Relaxed surfaces of Co2Ga3 (P-3m1)

Miller indices refer to the conventional cell with roughly a = 4.0 Å, c = 4.8 Å. A slab's termination, or an adsorbate's site, needn't be the most stable one. Unless it was free, the lattice is the bulk crystal's, which may come from another functional.

A (01-11) slab (8 Co and 12 Ga atoms, net moment 7.6 μB), relaxed in r2SCAN:
20
Lattice="4.002 0 0 -2.001 5.9657 0 0 0 24.193" pbc="T T F"
Ga 2.001 3.41 7.255
Ga 0 0.338 7.402
Co 0 4.955 7.416
Co 2.001 1.191 8.393
Ga 0 2.823 8.764
Ga 0 5.232 9.901
Co 0 0.792 10.048
Ga 2.001 2.071 10.648
Co 0 3.245 11.261
Ga 2.001 4.787 11.573
Ga 0 1.253 12.62
Co 2.001 2.796 12.932
Ga 0 3.969 13.545
Co 2.001 5.249 14.145
Ga 2.001 0.809 14.292
Ga 2.001 3.217 15.429
Co 0 4.85 15.8
Co 2.001 1.085 16.777
Ga 2.001 5.702 16.791
Ga 0 2.63 16.938

A (0001) slab (6 Co and 9 Ga atoms, net moment 3.5 μB), relaxed in r2SCAN:
15
Lattice="4.002 0 0 -2.001 3.4658 0 0 0 27.262" pbc="T T F"
Ga 0 2.311 7.075
Co 2.001 1.155 8.087
Ga 0 0 8.639
Co 0 2.311 9.511
Ga 2.001 1.155 10.497
Ga 0 2.311 11.92
Co 2.001 1.155 12.926
Ga 0 0 13.631
Co 0 2.311 14.336
Ga 2.001 1.155 15.342
Ga 0 2.311 16.765
Co 2.001 1.155 17.751
Ga 0 0 18.623
Co 0 2.311 19.175
Ga 2.001 1.155 20.187

A (10-10) slab (12 Co and 18 Ga atoms, net moment 9 μB), relaxed in r2SCAN:
30
Lattice="4.002 0 0 0 9.7114 0 0 0 24.4175" pbc="T T F"
Ga 0 0.487 7.042
Co 2.001 0.666 8.149
Ga 2.001 3.029 8.098
Ga 2.001 7.985 8.225
Co 2.001 5.473 8.274
Co 0 4.253 9.212
Ga 0 6.642 9.267
Co 0 9.065 9.315
Ga 0 1.797 9.377
Ga 2.001 4.789 10.528
Ga 2.001 9.702 10.473
Co 0 0.683 11.605
Co 0 5.527 11.614
Ga 0 7.952 11.624
Ga 0 3.115 11.653
Ga 2.001 1.74 12.765
Co 2.001 4.173 12.812
Ga 2.001 6.615 12.794
Co 2.001 9.04 12.804
Ga 0 0.066 13.89
Ga 0 4.865 13.944
Ga 2.001 3.058 15.04
Co 2.001 5.502 15.103
Co 2.001 0.602 15.205
Ga 2.001 7.925 15.151
Co 0 9.094 16.144
Ga 0 6.582 16.193
Ga 0 1.827 16.319
Co 0 4.19 16.269
Ga 2.001 4.368 17.376

A (11-20) slab (12 Co and 18 Ga atoms, net moment 8.2 μB), relaxed in r2SCAN:
30
Lattice="4.8557 0 0 0 6.9317 0 0 0 24.025" pbc="T T F"
Ga 0 3.466 6.78
Ga 3.011 1.19 6.953
Ga 1.845 5.742 6.953
Co 0.558 1.136 7.054
Co 4.298 5.796 7.054
Ga 1.804 2.297 9.008
Co 4.248 2.346 8.951
Co 0.608 4.585 8.951
Ga 3.052 4.634 9.008
Ga 0 0 9.083
Ga 3.114 1.138 11.026
Co 0.691 1.187 11.011
Ga 0 3.466 11.031
Co 4.164 5.744 11.011
Ga 1.741 5.794 11.026
Ga 0 0 12.994
Ga 1.741 2.328 12.999
Co 4.164 2.278 13.014
Ga 3.114 4.603 12.999
Co 0.691 4.653 13.014
Ga 0 3.466 14.942
Ga 3.052 1.168 15.017
Ga 1.804 5.763 15.017
Co 0.608 1.119 15.074
Co 4.248 5.812 15.074
Co 4.298 2.33 16.971
Co 0.558 4.602 16.971
Ga 1.845 2.276 17.072
Ga 3.011 4.656 17.072
Ga 0 0 17.245

A (02-21) slab (28 Co and 42 Ga atoms, net moment 22.7 μB), relaxed in r2SCAN:
70
Lattice="4.002 0 0 0 20.6226 0 0 0 25.4447" pbc="T T F"
Ga 0 0.527 6.902
Ga 2.001 3.356 7.298
Ga 0 13.81 7.405
Co 2.001 1.048 7.9
Co 0 4.827 7.94
Co 2.001 15.215 7.902
Co 0 11.316 8.065
Ga 0 16.513 8.249
Ga 2.001 6.101 8.312
Ga 2.001 12.754 8.558
Ga 0 2.47 8.742
Ga 0 8.955 8.655
Ga 2.001 19.413 8.717
Co 2.001 10.476 9.199
Co 0 0.148 9.423
Co 0 6.706 9.447
Co 2.001 17.056 9.411
Ga 2.001 8.205 10.223
Ga 0 18.516 10.24
Ga 2.001 1.187 10.286
Ga 0 4.484 10.447
Ga 0 11.405 10.399
Ga 2.001 14.773 10.359
Co 0 16.206 10.917
Co 2.001 5.897 10.981
Co 2.001 12.497 11.121
Co 0 2.191 11.216
Ga 2.001 17.248 11.838
Ga 2.001 3.607 11.925
Ga 0 6.924 11.899
Ga 0 13.883 11.862
Ga 2.001 10.227 11.967
Ga 0 20.519 11.965
Co 2.001 1.324 12.68
Co 2.001 7.929 12.709
Co 0 11.615 12.735
Co 0 18.22 12.764
Ga 0 9.317 13.478
Ga 2.001 12.62 13.546
Ga 0 15.938 13.52
Ga 2.001 19.647 13.48
Ga 0 2.296 13.607
Ga 2.001 5.661 13.583
Co 2.001 17.353 14.229
Co 0 7.047 14.324
Co 2.001 3.338 14.527
Co 0 13.647 14.464
Ga 2.001 8.139 15.046
Ga 2.001 15.061 14.998
Ga 0 4.771 15.086
Ga 2.001 1.028 15.205
Ga 0 11.34 15.221
Ga 0 18.357 15.159
Co 0 2.488 16.033
Co 2.001 12.838 15.997
Co 2.001 19.396 16.022
Co 0 9.068 16.246
Ga 0 0.131 16.728
Ga 2.001 17.075 16.703
Ga 2.001 10.589 16.79
Ga 0 6.79 16.886
Ga 0 13.443 17.133
Ga 2.001 3.031 17.196
Co 2.001 8.228 17.38
Co 0 4.329 17.542
Co 2.001 14.717 17.505
Co 0 18.496 17.544
Ga 2.001 5.734 18.04
Ga 0 16.188 18.146
Ga 2.001 19.017 18.543

A (01-12) slab (12 Co and 18 Ga atoms, net moment 3.4 μB), relaxed in r2SCAN:
30
Lattice="4.002 0 0 0 8.4632 0 0 0 24.2036" pbc="T T F"
Ga 2.001 5.712 6.658
Co 0 4.35 6.946
Ga 2.001 0.123 6.994
Ga 2.001 2.784 7.223
Co 0 6.895 7.332
Co 2.001 7.085 8.945
Ga 0 0.067 9.037
Ga 0 2.912 8.966
Co 2.001 1.357 9.263
Ga 0 5.537 9.276
Co 0 1.5 10.96
Ga 2.001 5.73 11.013
Ga 2.001 2.857 11.132
Co 0 4.149 11.198
Ga 2.001 8.381 11.218
Ga 0 0.135 12.986
Co 2.001 4.367 13.005
Ga 0 5.659 13.071
Ga 0 2.786 13.191
Co 2.001 7.016 13.244
Ga 2.001 2.979 14.928
Co 0 7.159 14.94
Ga 2.001 5.604 15.237
Ga 2.001 8.449 15.166
Co 0 1.431 15.259
Co 2.001 1.62 16.871
Ga 0 5.732 16.981
Ga 0 8.393 17.21
Co 2.001 4.166 17.258
Ga 0 2.804 17.546
